Relaxed structures: Cmcm ZrSi2(001) on Pnma Ni2Si(001)

2 cells of ZrSi2(001) on 3 of Ni2Si(001), with [100] along [010]; the film is strained by +0.4% and −0.5% in the plane and +0.1% along its normal. The learned potential PET-MAD placed the film on the substrate, for up to three pairs of terminations. DFT then relaxed up to 6 Å on each side of the interface, with the rest of the substrate held and the rest of the film rigid, and the same atoms of each slab alone.

The interface (48 Ni, 52 Si and 14 Zr atoms), relaxed in r2SCAN+rVV10:
114
Lattice="3.698 0 0 0 14.7385 0 0 0 40.32" pbc="T T F"
Ni 0.923 4.707 7.391
Ni 0.923 9.62 7.391
Ni 0.923 14.533 7.391
Si 2.772 0.964 7.875
Si 2.772 5.877 7.875
Si 2.772 10.79 7.875
Ni 2.771 3.278 8.254
Ni 2.771 8.191 8.254
Ni 2.771 13.104 8.254
Ni 0.923 1.688 9.048
Ni 0.923 6.601 9.048
Ni 0.923 11.514 9.048
Si 0.924 3.917 9.474
Si 0.924 8.83 9.474
Si 0.924 13.743 9.474
Ni 2.771 0.258 10.162
Ni 2.771 5.171 10.162
Ni 2.771 10.084 10.162
Ni 2.772 2.707 10.715
Ni 2.772 7.62 10.715
Ni 2.772 12.533 10.715
Si 0.924 1.476 11.353
Si 0.924 6.389 11.353
Si 0.924 11.302 11.353
Ni 0.923 4.104 11.747
Ni 0.923 9.017 11.747
Ni 0.923 13.93 11.747
Ni 2.774 0.84 12.58
Ni 2.774 5.753 12.58
Ni 2.774 10.666 12.58
Si 2.774 3.483 12.96
Si 2.774 8.396 12.96
Si 2.774 13.309 12.96
Ni 0.925 2.246 13.607
Ni 0.925 7.159 13.607
Ni 0.925 12.072 13.607
Ni 0.925 4.702 14.214
Ni 0.925 9.615 14.214
Ni 0.925 14.528 14.214
Si 2.774 1.026 14.861
Si 2.774 5.939 14.861
Si 2.774 10.852 14.861
Ni 2.774 8.221 15.198
Ni 2.774 3.276 15.275
Ni 2.774 13.136 15.261
Ni 0.925 1.621 16.08
Ni 0.925 6.528 16.061
Ni 0.925 11.448 16.069
Si 0.925 8.822 16.434
Si 0.925 3.857 16.521
Si 0.925 13.681 16.541
Ni 2.774 0.213 17.097
Ni 2.774 5.12 17.053
Ni 2.773 10.071 17.092
Ni 2.774 7.65 17.587
Ni 2.774 12.482 17.756
Ni 2.774 2.647 17.968
Si 0.925 1.153 18.265
Si 0.925 6.546 18.337
Si 0.924 11.253 18.359
Ni 0.925 4.335 18.735
Ni 0.924 9.031 18.75
Ni 0.925 13.68 18.957
Ni 2.774 5.971 19.414
Ni 2.773 10.665 19.646
Ni 2.774 0.548 19.693
Si 2.773 8.297 19.794
Si 2.774 3.813 20.048
Si 2.774 12.976 20.113
Ni 0.925 2.293 20.157
Ni 0.925 5.834 20.945
Si 0.925 0.002 21.217
Ni 0.925 12.486 21.465
Si 2.774 6.82 21.715
Zr 0.925 9.158 21.77
Si 2.774 11.183 21.906
Si 0.925 3.911 22.049
Zr 2.774 1.915 22.118
Si 2.774 8.382 23.607
Si 0.925 11.367 23.631
Zr 2.774 13.511 23.575
Si 0.925 0.938 23.707
Zr 0.924 6.163 23.734
Si 2.774 4.011 23.814
Si 2.773 6.936 25.524
Zr 0.925 9.227 25.47
Si 2.774 11.398 25.468
Si 0.924 14.214 25.502
Zr 2.774 1.811 25.556
Si 0.925 3.979 25.562
Si 0.926 1.077 27.353
Si 2.776 3.987 27.352
Zr 0.923 6.122 27.354
Si 2.775 8.447 27.353
Si 0.927 11.356 27.352
Zr 2.772 13.492 27.354
Si 0.924 3.995 29.147
Si 2.773 11.364 29.147
Zr 2.774 1.864 29.165
Si 2.772 6.871 29.19
Zr 0.925 9.233 29.165
Si 0.923 14.24 29.19
Si 0.926 1.035 31.004
Si 2.779 3.984 31.044
Si 2.775 8.405 31.004
Si 0.93 11.353 31.044
Zr 0.925 6.141 31.078
Zr 2.774 13.51 31.078
Si 0.927 3.9 32.688
Si 2.776 11.27 32.688
Zr 2.774 1.833 32.762
Zr 0.925 9.202 32.762
Si 2.773 7.146 32.998
Si 0.924 14.515 32.998

The strained slab of Cmcm ZrSi2(001) alone (28 Si and 14 Zr atoms), relaxed in r2SCAN+rVV10:
42
Lattice="3.698 0 0 0 14.7385 0 0 0 25.6" pbc="T T F"
Si 2.772 7.11 7.181
Si 0.923 14.479 7.181
Zr 2.772 1.777 7.365
Si 0.923 3.897 7.402
Zr 0.923 9.146 7.365
Si 2.772 11.266 7.402
Si 0.923 1.049 9.139
Si 2.772 3.954 9.059
Zr 0.923 6.137 9.068
Si 2.772 8.418 9.139
Si 0.923 11.323 9.059
Zr 2.772 13.506 9.068
Si 2.771 6.875 10.947
Si 0.922 14.244 10.947
Zr 2.772 1.815 10.978
Si 0.923 3.966 10.96
Zr 0.923 9.184 10.978
Si 2.772 11.335 10.96
Si 0.924 1.045 12.801
Si 2.774 3.954 12.8
Zr 0.922 6.09 12.801
Si 2.773 8.414 12.801
Si 0.925 11.323 12.8
Zr 2.771 13.459 12.801
Zr 2.772 1.831 14.612
Si 0.922 3.962 14.595
Si 2.77 6.839 14.638
Zr 0.923 9.2 14.612
Si 2.771 11.331 14.595
Si 0.921 14.208 14.638
Si 0.924 1.002 16.451
Si 2.777 3.951 16.491
Zr 0.923 6.108 16.526
Si 2.773 8.372 16.451
Si 0.928 11.321 16.491
Zr 2.772 13.477 16.526
Si 0.925 3.868 18.136
Si 2.774 11.237 18.136
Zr 2.772 1.8 18.209
Zr 0.923 9.169 18.209
Si 2.771 7.113 18.445
Si 0.922 14.482 18.445

The interface (48 Ni, 52 Si and 14 Zr atoms), relaxed in r2SCAN+rVV10:
114
Lattice="3.698 0 0 0 14.7385 0 0 0 40.32" pbc="T T F"
Ni 0.925 1.605 7.303
Ni 0.925 6.518 7.303
Ni 0.925 11.431 7.303
Si 0.925 3.96 7.512
Si 0.925 8.873 7.512
Si 0.925 13.786 7.512
Ni 2.772 0.251 8.241
Ni 2.772 5.164 8.241
Ni 2.772 10.076 8.241
Ni 2.773 2.745 8.605
Ni 2.773 7.658 8.605
Ni 2.773 12.57 8.605
Si 0.926 1.534 9.471
Si 0.926 6.447 9.471
Si 0.926 11.36 9.471
Ni 0.924 4.099 9.811
Ni 0.924 9.011 9.811
Ni 0.924 13.924 9.811
Ni 2.775 0.856 10.643
Ni 2.775 5.769 10.643
Ni 2.775 10.681 10.643
Si 2.775 3.449 10.974
Si 2.775 8.362 10.974
Si 2.775 13.275 10.974
Ni 0.925 2.253 11.696
Ni 0.925 7.166 11.696
Ni 0.925 12.079 11.696
Ni 0.925 4.702 12.258
Ni 0.925 9.615 12.258
Ni 0.925 14.528 12.258
Si 2.774 1.026 12.905
Si 2.774 5.939 12.905
Si 2.774 10.852 12.905
Ni 2.774 3.296 13.285
Ni 2.774 8.209 13.285
Ni 2.774 13.122 13.285
Ni 0.925 1.616 14.122
Ni 0.925 6.529 14.122
Ni 0.925 11.442 14.122
Si 0.925 3.886 14.502
Si 0.925 8.799 14.502
Si 0.925 13.712 14.502
Ni 2.774 0.197 15.145
Ni 2.774 10.015 15.082
Ni 2.774 5.122 15.154
Ni 2.773 2.645 15.738
Ni 2.773 7.583 15.786
Ni 2.773 12.479 15.763
Si 0.924 11.198 16.338
Si 0.924 1.401 16.414
Si 0.924 6.369 16.449
Ni 0.924 4.071 16.76
Ni 0.924 13.857 16.791
Ni 0.924 8.903 16.882
Ni 2.773 10.55 17.462
Ni 2.773 0.831 17.605
Ni 2.773 5.759 17.65
Si 2.773 3.42 17.931
Si 2.773 8.332 18.14
Si 2.773 13.31 18.075
Ni 0.924 11.951 18.565
Ni 0.924 2.176 18.747
Ni 0.924 7.048 18.828
Ni 0.924 4.63 19.155
Ni 0.924 14.465 19.268
Ni 0.924 9.501 19.533
Si 2.773 10.876 19.595
Si 2.773 1.066 19.89
Si 2.773 5.768 19.985
Ni 2.773 3.356 20.16
Ni 2.773 7.933 20.396
Ni 2.773 12.96 20.385
Si 0.924 8.083 21.58
Zr 0.924 2.312 21.819
Si 0.924 12.506 21.836
Si 2.772 14.666 21.957
Si 2.773 4.497 22.05
Zr 2.773 10.278 22.068
Zr 2.773 6.926 23.503
Si 0.924 4.716 23.613
Si 2.773 1.757 23.708
Si 0.924 9.217 23.693
Si 2.773 12.266 23.858
Zr 0.924 14.35 23.931
Si 2.773 4.812 25.527
Si 0.923 7.677 25.492
Si 2.772 0.381 25.639
Zr 0.924 2.66 25.571
Zr 2.773 9.999 25.564
Si 0.924 12.159 25.599
Si 2.774 1.893 27.411
Si 0.926 4.802 27.41
Zr 2.772 6.938 27.411
Si 0.925 9.262 27.411
Si 2.775 12.171 27.41
Zr 0.923 14.307 27.411
Si 2.772 0.317 29.248
Zr 0.924 2.679 29.222
Si 2.772 4.81 29.205
Si 0.923 7.687 29.248
Zr 2.773 10.048 29.222
Si 0.923 12.18 29.205
Si 2.774 1.851 31.061
Si 0.929 4.799 31.102
Zr 2.773 6.956 31.136
Si 0.925 9.22 31.061
Si 2.778 12.169 31.102
Zr 0.924 14.325 31.136
Si 2.775 4.716 32.746
Si 0.926 12.085 32.746
Zr 0.925 2.648 32.819
Zr 2.774 10.017 32.819
Si 2.772 0.592 33.055
Si 0.923 7.961 33.055

The interface (48 Ni, 52 Si and 14 Zr atoms), relaxed in r2SCAN+rVV10:
114
Lattice="3.698 0 0 0 14.7385 0 0 0 40.32" pbc="T T F"
Ni 2.774 0.114 7.25
Ni 2.774 5.027 7.25
Ni 2.774 9.939 7.25
Ni 2.772 2.608 7.709
Ni 2.772 7.521 7.709
Ni 2.772 12.434 7.709
Si 0.924 1.34 8.024
Si 0.924 6.253 8.024
Si 0.924 11.165 8.024
Ni 0.924 4.005 8.569
Ni 0.924 8.918 8.569
Ni 0.924 13.831 8.569
Ni 2.773 0.775 9.503
Ni 2.773 5.688 9.503
Ni 2.773 10.601 9.503
Si 2.775 3.423 9.815
Si 2.775 8.336 9.815
Si 2.775 13.249 9.815
Ni 0.925 2.183 10.467
Ni 0.925 7.096 10.467
Ni 0.925 12.009 10.467
Ni 0.923 4.636 11.055
Ni 0.923 9.549 11.055
Ni 0.923 14.462 11.055
Si 2.774 0.967 11.733
Si 2.774 5.88 11.733
Si 2.774 10.793 11.733
Ni 2.773 3.257 12.096
Ni 2.773 8.17 12.096
Ni 2.773 13.083 12.096
Ni 0.925 1.616 12.926
Ni 0.925 6.529 12.926
Ni 0.925 11.442 12.926
Si 0.925 3.886 13.306
Si 0.925 8.799 13.306
Si 0.925 13.712 13.306
Ni 2.774 0.21 13.953
Ni 2.774 5.123 13.953
Ni 2.774 10.036 13.953
Ni 2.774 2.667 14.561
Ni 2.774 7.58 14.561
Ni 2.774 12.493 14.561
Si 0.924 1.388 15.201
Si 0.924 6.337 15.192
Si 0.924 11.269 15.221
Ni 0.924 4.059 15.529
Ni 0.924 9.023 15.621
Ni 0.924 13.854 15.612
Ni 2.773 0.793 16.432
Ni 2.773 5.774 16.395
Ni 2.773 10.679 16.474
Si 2.773 3.462 16.753
Si 2.773 8.427 16.832
Si 2.773 13.29 16.882
Ni 0.924 2.202 17.412
Ni 0.924 7.18 17.399
Ni 0.924 12.07 17.493
Ni 0.924 4.642 17.89
Ni 0.923 14.523 18.107
Ni 0.922 9.655 18.346
Si 2.773 5.723 18.649
Si 2.772 1.002 18.733
Si 2.772 10.989 18.769
Ni 2.772 3.246 19.056
Ni 2.772 7.944 19.064
Ni 2.772 13.322 19.295
Ni 0.924 6.295 19.749
Ni 0.923 1.64 19.958
Ni 0.923 11.778 19.978
Si 0.923 3.996 20.079
Si 0.923 8.429 20.267
Si 0.923 14.07 20.466
Si 2.772 12.453 21.512
Si 0.922 5.515 21.896
Zr 2.771 3.105 21.993
Si 2.771 8.21 22.041
Si 0.922 1.041 22.132
Zr 0.922 10.3 22.125
Si 2.771 0.899 23.737
Zr 0.922 13.486 23.654
Si 0.922 3.888 23.76
Zr 2.771 6.105 23.844
Si 2.771 11.226 23.765
Si 0.922 8.247 23.904
Si 0.922 0.868 25.624
Zr 2.771 3.024 25.607
Si 0.921 5.33 25.642
Si 2.771 8.279 25.639
Zr 0.922 10.445 25.641
Si 2.771 12.745 25.571
Si 2.773 0.898 27.457
Si 0.923 3.807 27.459
Zr 2.77 6.131 27.459
Si 0.924 8.267 27.457
Si 2.772 11.177 27.459
Zr 0.921 13.501 27.459
Si 0.921 0.89 29.253
Zr 2.771 3.021 29.27
Si 0.92 5.383 29.296
Si 2.77 8.259 29.253
Zr 0.922 10.39 29.27
Si 2.77 12.752 29.296
Si 2.776 0.901 31.149
Si 0.923 3.849 31.109
Si 0.927 8.27 31.149
Si 2.772 11.219 31.109
Zr 2.771 6.113 31.184
Zr 0.922 13.482 31.184
Si 0.924 0.984 32.794
Si 2.773 8.354 32.794
Zr 2.772 3.052 32.867
Zr 0.923 10.421 32.867
Si 0.921 5.108 33.103
Si 2.77 12.478 33.103
